Relaxed crystal structures

PrRhBr (P-3m1), relaxed in r2SCAN:
{"group": "P-3m1", "cell": {"a": 4.317, "c": 10.778}, "sites": [["Pr", "2c", 0, 0, 0.1741], ["Rh", "2d", "1/3", "2/3", 0.0042], ["Br", "2d", "1/3", "2/3", 0.654]]}

RhSbAs (P21), no spin, relaxed in r2SCAN:
{"group": "P2_1", "cell": {"a": 6.373, "b": 6.365, "c": 6.464, "beta": 115.13}, "sites": [["Rh", "2a", 0.2381, 0, 0.9522], ["Rh", "2a", 0.7815, -0.001, 0.5281], ["As", "2a", 0.1557, 0.1385, 0.5746], ["Sb", "2a", 0.3439, 0.8722, 0.3827], ["Sb", "2a", 0.8383, 0.8718, 0.9305], ["As", "2a", 0.6509, 0.1358, 0.1254]]}

Rh3Sn2S2 (R-3m), no spin, relaxed in r2SCAN:
{"group": "R-3m", "cell": {"a": 5.69, "c": 13.334}, "sites": [["Rh", "9e", 0.5, 0, 0], ["Sn", "3a", 0, 0, 0], ["Sn", "3b", 0, 0, 0.5], ["S", "6c", 0, 0, 0.2123]]}

LaRhI (P-3m1), relaxed in r2SCAN:
{"group": "P-3m1", "cell": {"a": 4.385, "c": 11.77}, "sites": [["La", "2c", 0, 0, 0.1594], ["Rh", "2d", "1/3", "2/3", 0.0032], ["I", "2d", "1/3", "2/3", 0.656]]}
